Relaxed point defects in BaSm2WON4 (I4/mcm)

Each is one defect in a periodic cell, named by the atoms that it adds and removes. Nearby atoms may have rearranged, and its site needn't be the most stable one. Unless it was free, the lattice is the bulk crystal's, which may come from another functional.

One O vacancy (Ba8N32O7Sm16W8, charge +1, atomic moments summing to 0.4 μB), loosely relaxed in r2SCAN:
71
Lattice="-6.9635 -6.9635 0 6.9635 -6.9635 0 0 0 11.3962" pbc="T T T"
Sm 1.167 -9.179 0.005
Sm 4.57 -8.325 0.002
Sm -2.215 -8.133 0.003
Sm 1.364 -2.391 0.004
N 0.947 -11.476 1.594
N -1.009 -9.431 1.617
N 2.47 -7.973 1.616
N -4.506 -7.891 1.577
N 4.523 -6.024 1.594
N -2.46 -5.934 1.631
N 1.018 -4.503 1.618
N -0.931 -2.451 1.589
W -0.009 -10.453 2.839
W 3.491 -6.973 2.838
W -3.485 -6.948 2.839
W 0.016 -3.476 2.838
Ba -3.477 -10.44 2.88
Ba 3.484 -10.441 2.887
Ba 0.003 -6.966 2.887
Ba 0.004 -0.004 2.858
N -1.015 -11.445 4.058
N 1.008 -9.476 4.068
N -2.505 -7.966 4.064
N 4.479 -7.973 4.062
N 2.509 -5.952 4.062
N -4.476 -5.945 4.058
N -0.996 -4.451 4.076
N 1.025 -2.485 4.05
Sm 1.246 -11.682 5.702
O -3.479 -10.446 5.695
Sm -1.257 -9.201 5.69
Sm -4.715 -8.209 5.689
Sm 2.237 -8.222 5.691
O -6.961 -6.964 5.695
O 0.004 -6.963 5.696
Sm -2.234 -5.705 5.702
Sm 4.719 -5.72 5.701
Sm 1.261 -4.73 5.7
O -3.481 -3.483 5.696
Sm -1.242 -2.247 5.691
N -1.016 -11.44 7.334
N 1.005 -9.473 7.323
N -2.505 -7.971 7.323
N 4.482 -7.989 7.338
N -4.477 -5.952 7.335
N 2.513 -5.965 7.322
N -1.01 -4.454 7.332
N 1.014 -2.488 7.325
Ba -6.962 -6.961 8.531
Ba 0.002 -6.962 8.506
Ba -3.48 -3.487 8.51
Ba 3.482 -3.489 8.507
W -0.012 -10.451 8.553
W -3.487 -6.957 8.553
W 3.491 -6.981 8.553
W 0.013 -3.476 8.553
N 0.931 -11.474 9.807
N -1.018 -9.424 9.767
N 2.468 -7.99 9.766
N -4.517 -7.916 9.788
N -2.468 -5.962 9.782
N 4.518 -6.037 9.807
N 1.018 -4.498 9.768
N -0.936 -2.451 9.804
Sm -1.363 -11.538 11.385
O 0.004 -6.963 11.394
Sm 2.216 -5.794 11.387
Sm -4.568 -5.598 11.391
Sm -1.166 -4.747 11.387
O -3.479 -3.484 11.394
O 3.483 -3.485 11.393

One N vacancy (Ba8N31O8Sm16W8, charge +3), loosely relaxed in r2SCAN:
71
Lattice="-6.9635 -6.9635 0 6.9635 -6.9635 0 0 0 11.3962" pbc="T T T"
O -0.042 -13.868 0.034
O -3.434 -10.475 0.032
Sm -2.332 -8.282 0.014
Sm -4.812 -5.82 0.003
Sm 1.202 -2.287 0.025
O 3.496 -10.258 0.098
O 0.22 -6.998 0.099
N 3.922 -6.508 1.544
N 0.956 -11.452 1.586
N -1.002 -9.508 1.573
N -4.561 -8.026 1.617
N -2.558 -6.033 1.615
N 1.029 -4.43 1.649
N -0.96 -2.433 1.674
W 0.294 -10.152 2.682
W -3.566 -7.043 2.849
N 1.722 -8.722 2.908
Ba 6.864 -6.881 2.867
Ba -0.192 -6.793 2.854
Ba -3.313 -3.67 2.875
Ba 3.558 -3.578 2.858
W 0.058 -3.418 2.879
W 3.152 -7.281 3.064
N -2.54 -8.016 4.059
N -4.533 -6.02 4.071
N 2.511 -5.958 4.143
N -0.946 -4.429 4.12
N 1.059 -2.431 4.098
N -0.494 -10.946 4.186
N 4.466 -7.902 4.168
O 3.273 -10.445 5.645
O -0.018 -7.166 5.641
Sm -4.717 -8.191 5.707
O 6.907 -6.952 5.697
Sm -2.239 -5.73 5.734
Sm 1.288 -4.657 5.731
O 3.489 -3.543 5.695
Sm -1.188 -2.194 5.721
Sm 1.239 -11.781 5.774
Sm -1.342 -9.206 5.76
Sm 2.179 -8.249 5.834
Sm 4.676 -5.764 5.754
N 0.944 -9.489 7.319
N 4.476 -7.969 7.331
N 2.487 -5.998 7.303
N -1.032 -4.5 7.311
N 0.978 -2.493 7.3
N -1.044 -11.484 7.366
N -2.508 -7.97 7.378
N -4.489 -5.989 7.386
W -0.019 -3.494 8.527
W -0.04 -10.477 8.561
W -3.49 -6.974 8.6
Ba -0.019 -6.968 8.569
W 3.496 -6.954 8.563
Ba -3.491 -3.501 8.561
Ba 3.456 -3.484 8.559
Ba -0.001 -0.02 8.56
N 0.99 -4.473 9.736
N 0.976 -11.432 9.815
N -1.009 -9.458 9.801
N -4.495 -7.982 9.814
N 2.507 -7.956 9.788
N -2.482 -5.979 9.831
N 4.493 -5.95 9.769
N -0.99 -2.494 9.757
Sm 1.266 -9.183 11.291
Sm -1.226 -11.659 11.371
Sm 4.793 -8.213 11.365
Sm 2.211 -5.662 11.352
Sm -1.301 -4.717 11.389

One Ba vacancy (Ba7N32O8Sm16W8, charge -2), loosely relaxed in r2SCAN:
71
Lattice="-6.9635 -6.9635 0 6.9635 -6.9635 0 0 0 11.3962" pbc="T T T"
Sm -1.217 -11.766 0.029
Sm 1.262 -9.215 0.026
Sm -2.248 -8.237 0.022
Sm 4.775 -8.204 0.042
O 0.003 -6.965 0.02
Sm -4.783 -5.748 0.033
Sm 2.253 -5.698 0.012
Sm -1.263 -4.724 0.014
Sm 1.224 -2.189 0.041
N 1.066 -11.387 1.582
N -0.981 -9.474 1.638
N -4.403 -8.005 1.556
N 2.502 -7.96 1.648
N 4.422 -5.919 1.574
N 0.998 -4.468 1.643
N -1.042 -2.549 1.576
N -2.489 -5.96 1.662
W 0.006 -10.5 2.844
Ba -3.476 -10.449 2.842
W -3.526 -6.964 2.844
Ba 0.002 -6.971 2.844
W 3.532 -6.966 2.844
Ba -3.476 -3.486 2.85
W 0.004 -3.438 2.844
N 0.991 -9.47 4.048
N -2.489 -7.956 4.035
N 2.495 -5.967 4.031
N -0.985 -4.47 4.047
N -1.049 -11.392 4.107
N 4.413 -8.006 4.13
N -4.417 -5.922 4.12
N 1.053 -2.55 4.111
Sm -4.782 -8.193 5.645
Sm 1.241 -11.738 5.665
O -3.49 -10.425 5.702
Sm -1.264 -9.219 5.662
Sm 2.246 -8.225 5.668
O 0 -6.967 5.671
Sm 4.811 -5.761 5.652
Sm -2.242 -5.705 5.677
Sm 1.276 -4.719 5.673
O -3.489 -3.494 5.704
Sm -1.222 -2.194 5.651
O 6.954 -6.971 5.777
N -1.008 -11.446 7.329
N 0.997 -9.441 7.322
N -2.473 -7.952 7.312
N 4.487 -7.997 7.341
N -4.483 -5.955 7.338
N 2.485 -5.99 7.307
N -0.992 -4.482 7.319
N 1.01 -2.479 7.329
W 0.004 -10.45 8.543
W -3.484 -6.971 8.543
Ba 0.003 -6.965 8.544
W 3.488 -6.973 8.541
Ba -3.479 -3.489 8.547
W 0.004 -3.48 8.543
Ba 3.485 -3.492 8.536
Ba 0.004 -0.004 8.542
N -4.485 -7.998 9.738
N 1.021 -11.437 9.759
N -0.992 -9.438 9.759
N 2.482 -7.961 9.77
N -2.485 -5.99 9.784
N 4.488 -5.961 9.75
N 0.997 -4.483 9.768
N -1.004 -2.477 9.755
O 0.006 -13.918 11.305
O -3.467 -3.475 11.381
O 3.484 -3.492 11.38

One Sm vacancy (Ba8N32O8Sm15W8, charge -2, atomic moments summing to 0.7 μB), loosely relaxed in r2SCAN:
71
Lattice="-6.9635 -6.9635 0 6.9635 -6.9635 0 0 0 11.3962" pbc="T T T"
Sm -2.064 -8.151 0.002
Sm 4.725 -8.238 0.003
O -0.214 -6.795 -0.001
Sm 1.283 -2.187 0.005
O -0.067 -0.139 0
N -4.481 -7.954 1.65
N 4.508 -5.933 1.597
N 0.886 -11.603 1.67
N -1.16 -9.566 1.676
N 2.541 -7.899 1.689
N -2.473 -5.944 1.665
N 0.983 -4.511 1.656
N -1.019 -2.494 1.658
W -0.018 -10.466 2.819
Ba 3.439 -10.407 2.779
Ba 0.036 -7.007 2.781
Ba 3.455 -3.458 2.841
Ba 0.02 -0.027 2.842
W -3.471 -6.95 2.854
W 3.528 -6.914 2.872
W -0.019 -3.503 2.859
N 1.013 -9.439 4.023
N -0.982 -11.436 4.108
N -2.467 -7.934 4.094
N 4.502 -7.946 4.1
N -4.464 -5.934 4.073
N 2.487 -5.931 4.085
N -1.022 -4.503 4.076
N 0.989 -2.507 4.086
Sm 1.268 -11.7 5.7
O -3.476 -10.402 5.698
O 3.46 -10.421 5.696
Sm -1.26 -9.186 5.695
Sm -4.745 -8.226 5.692
Sm 2.224 -8.221 5.692
O -6.92 -6.971 5.696
O 0.029 -6.981 5.697
Sm -2.242 -5.729 5.703
Sm 4.742 -5.709 5.696
Sm 1.235 -4.748 5.703
Sm -1.268 -2.253 5.691
N -1.012 -11.456 7.318
N 0.989 -9.457 7.34
N -2.45 -7.953 7.325
N 4.51 -7.971 7.308
N -4.455 -5.962 7.296
N 2.492 -5.956 7.293
N -1.009 -4.479 7.292
N 1.002 -2.488 7.331
W -3.461 -6.95 8.54
W 3.546 -6.911 8.517
W -0.016 -3.499 8.535
W -0.024 -10.473 8.575
Ba 3.436 -10.407 8.617
Ba -6.933 -6.99 8.552
Ba 0.049 -7.012 8.618
Ba 3.459 -3.461 8.557
N 0.897 -11.601 9.715
N -1.15 -9.561 9.726
N 2.586 -7.876 9.741
N -2.451 -5.936 9.707
N 0.986 -4.508 9.734
N -1.013 -2.489 9.741
N -4.459 -7.945 9.768
N 4.553 -5.911 9.75
Sm -1.128 -11.589 11.392
Sm 2.224 -5.703 11.392
Sm -4.672 -5.565 11.391
Sm -1.221 -4.704 11.388
O -3.299 -3.678 11.392
O 3.323 -3.576 11.393

One W vacancy (Ba8N32O8Sm16W7, charge -6), relaxed in r2SCAN:
71
Lattice="-6.9635 -6.9635 0 6.9635 -6.9635 0 0 0 11.3962" pbc="T T T"
Sm 4.738 -8.225 0.006
Sm 1.247 -2.233 0.001
Sm -1.102 -11.579 0.176
Sm 1.114 -9.335 0.183
N -1.016 -9.445 1.227
N 1.034 -11.476 1.251
N -4.485 -7.97 1.63
N -2.479 -5.966 1.625
N -0.995 -2.488 1.628
N 2.468 -7.977 1.664
N 4.488 -5.959 1.655
N 1.008 -4.506 1.652
Ba -3.256 -10.452 2.847
Ba 3.257 -10.451 2.845
Ba 0 -7.178 2.849
W -3.482 -6.967 2.829
W 0 -3.491 2.848
Ba 0 -13.702 2.85
W 3.481 -6.968 2.867
N -2.468 -7.978 4.03
N -4.488 -5.96 4.043
N -1.013 -4.503 4.043
N 4.481 -7.972 4.067
N 2.478 -5.966 4.07
N 0.999 -2.493 4.069
N -1.027 -11.478 4.448
N 1.012 -9.435 4.466
Sm 1.112 -11.565 5.52
Sm -1.121 -9.337 5.513
Sm -4.739 -8.225 5.69
Sm 2.237 -8.205 5.707
O 0.009 -6.792 5.717
Sm -2.226 -5.703 5.698
Sm 4.721 -5.73 5.718
Sm 1.251 -4.731 5.703
O -3.315 -3.487 5.71
O 3.311 -3.481 5.711
Sm -1.25 -2.235 5.695
O -0.006 -0.178 5.713
N -2.487 -7.96 7.26
N -4.488 -5.966 7.269
N -0.997 -4.466 7.318
N 1.007 -2.478 7.341
N -1.027 -11.473 7.388
N 1.034 -9.413 7.4
N 4.506 -7.991 7.414
N 2.459 -5.932 7.423
Ba 0 -13.898 8.545
Ba -3.453 -10.446 8.548
W 0 -10.444 8.546
Ba 3.452 -10.445 8.545
W -3.484 -6.963 8.485
Ba -0.001 -6.992 8.545
W -0.001 -3.478 8.546
W 3.483 -6.964 8.608
N 1.027 -11.469 9.708
N -1.033 -9.41 9.689
N -4.508 -7.988 9.679
N -2.459 -5.932 9.668
N 2.485 -7.961 9.831
N 4.488 -5.967 9.824
N 0.991 -4.472 9.772
N -1.001 -2.473 9.752
Sm -2.239 -8.21 11.386
O -0.009 -6.798 11.377
Sm -4.716 -5.729 11.374
Sm 2.223 -5.704 11.394
Sm -1.249 -4.733 11.389
O -3.303 -3.483 11.38
O 3.302 -3.483 11.379
O -0.001 -0.163 11.381

One W vacancy (Ba8N32O8Sm16W7, charge -5, atomic moments summing to 0.8 μB), loosely relaxed in r2SCAN:
71
Lattice="-6.9635 -6.9635 0 6.9635 -6.9635 0 0 0 11.3962" pbc="T T T"
Sm 4.734 -8.221 0.007
Sm 1.251 -2.231 0.008
Sm -1.11 -11.572 0.179
Sm 1.116 -9.334 0.187
N 1.042 -11.487 1.271
N -1.033 -9.43 1.257
N -4.492 -7.973 1.646
N -2.481 -5.962 1.633
N -0.995 -2.489 1.628
N 2.471 -7.973 1.664
N 4.489 -5.958 1.664
N 1.015 -4.507 1.659
Ba 0.017 -13.718 2.83
Ba 3.267 -10.465 2.83
Ba -3.269 -10.432 2.828
Ba -0.017 -7.181 2.829
W -3.483 -6.965 2.835
W -0.001 -3.493 2.849
W 3.481 -6.967 2.865
N -2.477 -7.967 4.049
N -1.018 -4.504 4.042
N 4.488 -7.971 4.062
N -4.483 -5.963 4.056
N 2.484 -5.964 4.073
N 0.996 -2.493 4.075
N -0.966 -11.413 4.434
N 0.96 -9.493 4.441
Sm 1.159 -11.608 5.602
Sm -1.161 -9.289 5.589
Sm -4.733 -8.22 5.687
Sm 2.208 -8.235 5.69
O 0.012 -6.853 5.705
Sm -2.229 -5.708 5.699
Sm 4.751 -5.699 5.696
Sm 1.255 -4.737 5.693
O -3.368 -3.481 5.706
O 3.372 -3.486 5.705
Sm -1.252 -2.23 5.682
O -0.007 -0.113 5.704
N -2.488 -7.961 7.285
N -4.482 -5.97 7.294
N -0.991 -4.469 7.307
N 1.007 -2.476 7.334
N -1.019 -11.464 7.375
N 1.027 -9.419 7.389
N 4.497 -7.978 7.368
N 2.468 -5.947 7.375
W -3.482 -6.966 8.51
W -0.001 -3.477 8.539
Ba -0.001 -13.9 8.553
Ba -3.458 -10.449 8.554
W -0.002 -10.443 8.551
Ba 3.456 -10.445 8.553
Ba 0.002 -6.986 8.552
W 3.483 -6.965 8.581
N 1.019 -11.465 9.709
N -1.036 -9.413 9.688
N -4.508 -7.992 9.693
N -2.454 -5.935 9.684
N -1.007 -2.473 9.741
N 2.485 -7.964 9.799
N 4.482 -5.97 9.798
N 0.989 -4.475 9.764
Sm -2.231 -8.216 11.39
O -0.003 -6.827 11.379
Sm -4.726 -5.72 11.379
Sm 2.226 -5.709 11.391
Sm -1.252 -4.737 11.39
O -3.338 -3.477 11.379
O 3.329 -3.491 11.38
O -0.003 -0.141 11.381

One interstitial O atom (Ba8N32O9Sm16W8, charge -2), loosely relaxed in r2SCAN:
73
Lattice="-6.9635 -6.9635 0 6.9635 -6.9635 0 0 0 11.3962" pbc="T T T"
O -3.595 -10.299 0.033
Sm -2.171 -8.302 0.043
Sm 4.73 -8.223 0.022
O -0.062 -6.862 0.027
Sm -4.655 -5.762 0.036
Sm -1.243 -4.733 0
Sm 1.245 -2.2 0.017
N -0.668 -9.8 1.183
N 2.492 -7.912 1.591
N -4.692 -7.726 1.618
N 4.492 -5.925 1.644
N -2.691 -5.724 1.61
N 1.008 -4.48 1.632
N -0.994 -2.469 1.645
N 1.175 -11.628 1.832
O -2.136 -8.276 2.26
W 0.07 -10.503 2.772
Ba -3.458 -10.422 2.841
W -3.453 -6.963 2.776
Ba 0.003 -6.966 2.837
W 3.487 -6.939 2.843
Ba 3.491 -10.427 2.891
Ba -6.956 -6.963 2.91
W 0.013 -3.481 2.852
N -1 -11.412 4.03
N 1.006 -9.407 3.977
N 2.479 -5.937 4.048
N 4.476 -7.935 4.082
N -4.427 -5.98 4.142
N -0.974 -4.498 4.066
N 1.028 -2.502 4.074
N -2.66 -7.779 4.543
O -0.006 -13.911 5.691
Sm 1.27 -11.698 5.667
O 3.492 -10.397 5.686
Sm -1.288 -9.154 5.663
Sm 2.202 -8.2 5.671
Sm -4.718 -8.117 5.672
O 0.094 -6.99 5.713
Sm -2.302 -5.726 5.677
Sm 4.726 -5.674 5.692
Sm 1.257 -4.71 5.703
O 3.525 -3.572 5.719
Sm -1.26 -2.226 5.699
N 1.048 -9.487 7.298
N 4.505 -7.963 7.347
N -4.475 -5.954 7.313
N 2.493 -5.957 7.298
N -0.986 -4.465 7.329
N 1.017 -2.48 7.346
N -0.979 -11.503 7.352
N -2.461 -7.974 7.455
W 0.033 -10.467 8.526
Ba -0.013 -6.965 8.536
W 3.473 -6.943 8.53
Ba -3.463 -3.473 8.531
Ba 0.007 -0.007 8.532
Ba -3.464 -10.421 8.552
W -3.493 -6.933 8.582
W 0.015 -3.483 8.555
N -0.982 -9.43 9.652
N 2.423 -7.924 9.711
N 1.005 -11.421 9.845
N -4.544 -7.898 9.785
N -2.521 -5.891 9.786
N 4.408 -5.926 9.787
N 1.021 -4.499 9.751
N -0.987 -2.484 9.787
Sm -1.118 -11.814 11.356
O 3.489 -10.322 11.369
Sm 1.341 -9.267 11.351
O 6.887 -6.967 11.366
Sm 2.234 -5.705 11.384

One interstitial O atom (Ba8N32O9Sm16W8, charge -1, atomic moments summing to 0.7 μB), loosely relaxed in r2SCAN:
73
Lattice="-6.9635 -6.9635 0 6.9635 -6.9635 0 0 0 11.3962" pbc="T T T"
O -3.565 -10.309 0.03
Sm -2.142 -8.324 0.049
Sm 4.736 -8.22 0.019
O -0.062 -6.872 0.024
Sm -4.661 -5.756 0.022
Sm 1.251 -2.211 0
N -0.633 -9.817 1.188
N 2.502 -7.916 1.591
N -4.677 -7.743 1.585
N -2.669 -5.741 1.587
N 1.01 -4.476 1.62
N -0.995 -2.469 1.643
N 4.496 -5.93 1.651
N 1.225 -11.664 1.933
O -2.114 -8.308 2.314
W -3.435 -6.985 2.72
Ba -3.47 -10.453 2.829
W 0.086 -10.512 2.793
Ba 0.032 -6.955 2.82
W 3.489 -6.943 2.846
W 0.014 -3.481 2.845
Ba -3.454 -3.457 2.89
Ba -0.001 -0.013 2.904
N -0.999 -11.405 4.049
N 1.008 -9.401 3.99
N 2.475 -5.937 4.046
N 4.474 -7.936 4.09
N -0.972 -4.496 4.06
N 1.027 -2.499 4.066
N -4.358 -6.058 4.199
N -2.737 -7.693 4.509
O 0.001 -13.923 5.694
Sm 1.259 -11.696 5.694
O 3.503 -10.416 5.689
Sm -1.298 -9.14 5.684
Sm -4.775 -8.152 5.702
Sm 2.199 -8.195 5.669
O 0.05 -6.991 5.7
Sm -2.27 -5.662 5.706
Sm 4.724 -5.667 5.688
Sm 1.251 -4.712 5.699
O 3.526 -3.526 5.703
Sm -1.267 -2.214 5.707
N -0.983 -11.491 7.341
N 1.029 -9.485 7.28
N 4.5 -7.961 7.35
N 2.488 -5.953 7.282
N -4.497 -5.936 7.33
N -0.988 -4.462 7.34
N -2.48 -7.96 7.408
N 1.011 -2.479 7.35
W 0.025 -10.462 8.526
Ba -3.469 -10.419 8.548
Ba 3.498 -10.427 8.537
Ba -0.017 -6.961 8.534
Ba 6.959 -6.966 8.545
W 3.465 -6.938 8.523
W -3.5 -6.932 8.572
W 0.014 -3.48 8.561
N -0.999 -9.417 9.632
N 2.416 -7.922 9.7
N -4.545 -7.899 9.773
N -2.528 -5.894 9.778
N 4.403 -5.922 9.778
N 1.025 -4.496 9.75
N -0.985 -2.486 9.795
N 0.989 -11.409 9.856
Sm 1.355 -9.257 11.349
Sm -1.145 -11.815 11.352
O 3.482 -10.331 11.371
O 6.883 -6.957 11.372
Sm 2.233 -5.714 11.375
Sm -1.238 -4.731 11.379

One interstitial N atom (Ba8N33O8Sm16W8, charge +1), loosely relaxed in r2SCAN:
73
Lattice="-6.9635 -6.9635 0 6.9635 -6.9635 0 0 0 11.3962" pbc="T T T"
Sm 1.26 -9.175 0.009
Sm 4.745 -8.171 0.002
O -3.424 -3.607 0.02
Sm 1.245 -2.225 0.01
N -2.151 -6.437 1.278
N -4.424 -7.818 1.549
N -0.997 -9.515 1.606
N 4.513 -5.956 1.609
N 1.011 -4.498 1.637
N -0.949 -2.456 1.594
N 1.054 -11.475 1.663
N 2.563 -8.001 1.654
N -2.276 -5.477 2.099
W 0 -10.487 2.848
Ba -6.925 -6.986 2.836
W 3.534 -6.951 2.848
W -0.002 -3.499 2.829
Ba 3.478 -3.504 2.842
Ba 3.438 -10.318 2.938
W -3.439 -6.967 2.927
Ba 0.124 -7.03 2.879
N 1.025 -2.503 4.018
N -1 -11.487 4.067
N 0.972 -9.461 4.078
N -2.544 -8.044 4.079
N 4.526 -7.945 4.073
N -4.556 -6.116 4.117
N 2.501 -5.975 4.066
N -0.945 -4.505 4.124
Sm 1.245 -11.725 5.715
Sm -1.224 -9.233 5.722
Sm -4.703 -8.223 5.696
Sm 2.205 -8.204 5.72
O -0.001 -7.03 5.68
Sm 4.726 -5.732 5.691
Sm 1.275 -4.734 5.7
O -3.518 -3.584 5.683
O 3.469 -3.534 5.699
Sm -1.194 -2.182 5.693
O 0.001 -0.055 5.703
Sm -2.207 -5.685 5.751
N -0.988 -11.453 7.29
N 0.998 -9.444 7.331
N -2.486 -7.997 7.316
N 4.475 -7.987 7.299
N -4.493 -6.004 7.327
N 2.446 -6.015 7.34
N 0.99 -2.504 7.29
N -1.002 -4.508 7.354
W 0.003 -10.47 8.529
W -3.487 -6.997 8.54
W 3.491 -6.997 8.542
Ba -3.485 -3.5 8.521
W 0 -3.483 8.539
Ba 3.472 -3.526 8.517
Ba -0.001 -0.015 8.524
Ba 0.001 -6.982 8.58
N 0.993 -11.474 9.749
N -1.013 -9.492 9.736
N -4.509 -8.001 9.743
N -1.019 -2.484 9.749
N 2.56 -8.051 9.763
N -2.495 -6.001 9.772
N 4.486 -5.981 9.755
N 0.974 -4.471 9.785
Sm -2.325 -8.408 11.342
Sm -4.771 -5.707 11.323
Sm -1.273 -4.608 11.311
O -0.014 -13.897 11.368
Sm -1.201 -11.746 11.373
O 0.261 -7.05 11.384
Sm 2.216 -5.726 11.383
O 3.43 -3.449 11.394

One interstitial N atom (Ba8N33O8Sm16W8, charge +3), loosely relaxed in r2SCAN:
73
Lattice="-6.9635 -6.9635 0 6.9635 -6.9635 0 0 0 11.3962" pbc="T T T"
Sm 4.729 -8.207 0.007
O -0.005 -6.97 0.045
O -3.49 -10.309 0.054
N -4.66 -7.693 1.538
N 0.922 -11.341 1.642
N 2.496 -7.946 1.639
N -2.653 -5.759 1.592
N 0.967 -4.444 1.617
N -1.026 -2.436 1.628
N 4.501 -5.933 1.679
N -1.114 -9.319 1.782
N -1.94 -8.495 2.342
W -3.439 -6.979 2.683
W -0.024 -3.431 2.841
Ba -6.953 -6.956 2.863
W 3.532 -6.992 2.867
Ba 0.186 -6.8 2.866
Ba 3.34 -3.657 2.864
Ba -3.465 -3.465 2.87
W 0.04 -10.461 2.988
N -2.105 -8.328 3.628
N 1.035 -2.462 4.025
N -0.881 -11.521 4.147
N 1.096 -9.517 4.125
N 4.512 -7.978 4.115
N 2.516 -5.986 4.077
N -0.974 -4.457 4.081
N -4.233 -6.183 4.178
O -3.447 -10.325 5.633
O -0.113 -6.974 5.633
Sm -4.793 -8.219 5.732
Sm 2.317 -8.241 5.739
O -6.955 -6.971 5.722
Sm 4.799 -5.793 5.746
Sm -2.204 -5.642 5.744
Sm 1.255 -4.719 5.717
O -3.477 -3.48 5.724
Sm -1.229 -2.238 5.721
Sm 1.295 -11.698 5.758
Sm -1.228 -9.21 5.826
N -2.556 -7.88 7.197
N -0.997 -11.438 7.34
N 0.993 -9.446 7.316
N 4.486 -7.955 7.349
N 2.481 -5.975 7.286
N 0.987 -2.491 7.315
N -4.548 -5.889 7.426
N -1.01 -4.468 7.362
W -3.503 -6.933 8.524
Ba -0.002 -6.936 8.522
W 3.464 -6.943 8.546
Ba 3.467 -3.478 8.518
W 0.001 -10.435 8.559
Ba 3.486 -10.422 8.575
Ba 6.952 -6.956 8.576
W 0.005 -3.476 8.561
N -1.026 -9.403 9.725
N -4.471 -7.977 9.736
N 2.44 -7.934 9.742
N 0.968 -11.391 9.828
N -2.481 -5.993 9.783
N 4.417 -5.922 9.782
N 1.013 -4.486 9.758
N -0.978 -2.487 9.806
Sm -2.289 -8.187 11.204
Sm -1.252 -11.773 11.348
O 3.466 -10.376 11.371
Sm 1.303 -9.149 11.359
O 6.881 -6.896 11.361
Sm -4.723 -5.666 11.373
Sm 2.204 -5.716 11.368
Sm -1.257 -4.672 11.36
Sm 1.231 -2.213 11.375

One interstitial N atom (Ba8N33O8Sm16W8, charge -1), loosely relaxed in r2SCAN:
73
Lattice="-6.9635 -6.9635 0 6.9635 -6.9635 0 0 0 11.3962" pbc="T T T"
O 3.531 -10.361 0.004
Sm 1.405 -9.347 0.016
Sm 4.83 -8.168 0.03
O 0.001 -6.818 0.007
Sm -1.297 -4.647 0.015
Sm -4.759 -5.909 0.063
N -3.892 -8.107 1.016
N -0.882 -9.459 1.543
N 2.511 -7.929 1.598
N 0.972 -4.429 1.574
N 1.092 -11.455 1.71
N 4.542 -5.951 1.688
N -2.547 -5.846 1.668
N -1.056 -2.442 1.734
N -4.916 -7.757 1.891
Ba -3.436 -10.391 2.775
W 0.047 -10.424 2.846
Ba 0.015 -6.94 2.837
W -3.475 -6.904 2.898
W 3.474 -6.93 2.852
Ba -3.453 -3.455 2.889
W 0.014 -3.46 2.862
Ba 6.886 -6.91 2.95
N 1.029 -9.394 4.05
N -2.438 -7.945 4.05
N 2.437 -5.874 3.974
N -1.004 -11.368 4.089
N -0.955 -4.493 4.091
N 1.034 -2.522 4.111
N 4.423 -7.88 4.173
N -4.311 -5.879 4.201
Sm 1.275 -11.665 5.742
O -3.441 -10.463 5.695
O 3.523 -10.392 5.713
Sm -1.23 -9.184 5.673
Sm -4.747 -8.198 5.7
Sm 2.25 -8.196 5.696
O 0.028 -6.974 5.698
O -6.888 -6.935 5.689
Sm -2.229 -5.731 5.702
Sm 4.726 -5.662 5.705
Sm 1.259 -4.707 5.677
Sm -1.27 -2.253 5.706
N 2.551 -6.008 7.239
N 1.035 -9.485 7.294
N -2.482 -7.925 7.268
N 0.978 -2.508 7.264
N -0.966 -11.487 7.35
N 4.541 -8.025 7.396
N -4.482 -5.912 7.355
N -1.023 -4.493 7.359
Ba -3.45 -10.458 8.52
W 0.039 -10.466 8.545
W -3.482 -6.957 8.529
Ba 0.021 -6.955 8.493
W 3.499 -6.994 8.538
W 0.014 -3.489 8.538
Ba -6.947 -6.974 8.552
Ba -3.459 -3.504 8.575
N -4.536 -8.023 9.602
N -1.008 -9.442 9.677
N 2.441 -7.97 9.725
N 1.054 -4.511 9.68
N 1.018 -11.421 9.828
N -2.517 -5.991 9.831
N 4.504 -6.023 9.766
N -0.943 -2.511 9.819
Sm -1.955 -8.034 11.328
O 3.404 -3.78 11.323
O -0.055 -13.852 11.381
Sm -1.268 -11.695 11.37
Sm 2.214 -5.789 11.361
Sm 1.426 -2.399 11.376

One interstitial N atom (Ba8N33O8Sm16W8, charge +2, atomic moments summing to 0.7 μB), loosely relaxed in r2SCAN:
73
Lattice="-6.9635 -6.9635 0 6.9635 -6.9635 0 0 0 11.3962" pbc="T T T"
O -3.511 -10.303 0.044
Sm 4.727 -8.204 0.015
O -0.002 -6.953 0.039
N -4.666 -7.684 1.532
N 0.943 -11.361 1.642
N 2.503 -7.952 1.642
N -2.666 -5.739 1.593
N 0.975 -4.453 1.613
N -1.019 -2.45 1.631
N 4.496 -5.938 1.668
N -1.061 -9.358 1.78
N -1.952 -8.483 2.278
W -3.44 -6.973 2.689
W -0.011 -3.446 2.841
Ba 3.501 -10.42 2.879
Ba -6.955 -6.96 2.867
W 3.523 -6.982 2.868
Ba 0.154 -6.851 2.862
Ba 3.387 -3.619 2.856
W 0.042 -10.465 2.969
N -2.143 -8.282 3.625
N 1.041 -2.466 4.021
N 1.09 -9.517 4.136
N 4.511 -7.962 4.114
N 2.51 -5.978 4.077
N -0.967 -4.465 4.082
N -0.889 -11.52 4.153
N -4.243 -6.175 4.183
Sm 1.289 -11.701 5.739
O -3.466 -10.383 5.663
Sm -4.788 -8.228 5.718
Sm 2.292 -8.229 5.732
O -6.943 -6.981 5.722
O -0.06 -6.955 5.667
Sm 4.776 -5.766 5.74
Sm -2.192 -5.65 5.733
Sm 1.268 -4.731 5.708
O -3.464 -3.481 5.722
Sm -1.235 -2.232 5.725
Sm -1.229 -9.209 5.777
N -2.55 -7.889 7.185
N -1.002 -11.436 7.34
N 0.991 -9.439 7.319
N 2.483 -5.975 7.299
N 0.978 -2.483 7.315
N 4.489 -7.957 7.357
N -4.539 -5.893 7.423
N -1.023 -4.463 7.367
W -3.496 -6.939 8.521
Ba 0.001 -6.937 8.53
Ba 3.466 -3.481 8.522
Ba -0.009 -13.916 8.573
W -0.002 -10.432 8.557
Ba 3.482 -10.423 8.574
W 3.467 -6.944 8.554
W 0.001 -3.475 8.561
N -1.025 -9.405 9.732
N -4.478 -7.972 9.728
N 0.969 -11.392 9.819
N 2.442 -7.932 9.756
N -2.483 -5.994 9.784
N 4.416 -5.914 9.786
N 1.014 -4.486 9.753
N -0.978 -2.487 9.81
Sm -2.287 -8.195 11.242
Sm -1.245 -11.76 11.369
O 3.46 -10.373 11.368
Sm 1.283 -9.155 11.381
O 6.864 -6.896 11.362
Sm -4.709 -5.669 11.381
Sm 2.201 -5.717 11.369
Sm -1.256 -4.679 11.367
Sm 1.237 -2.212 11.38
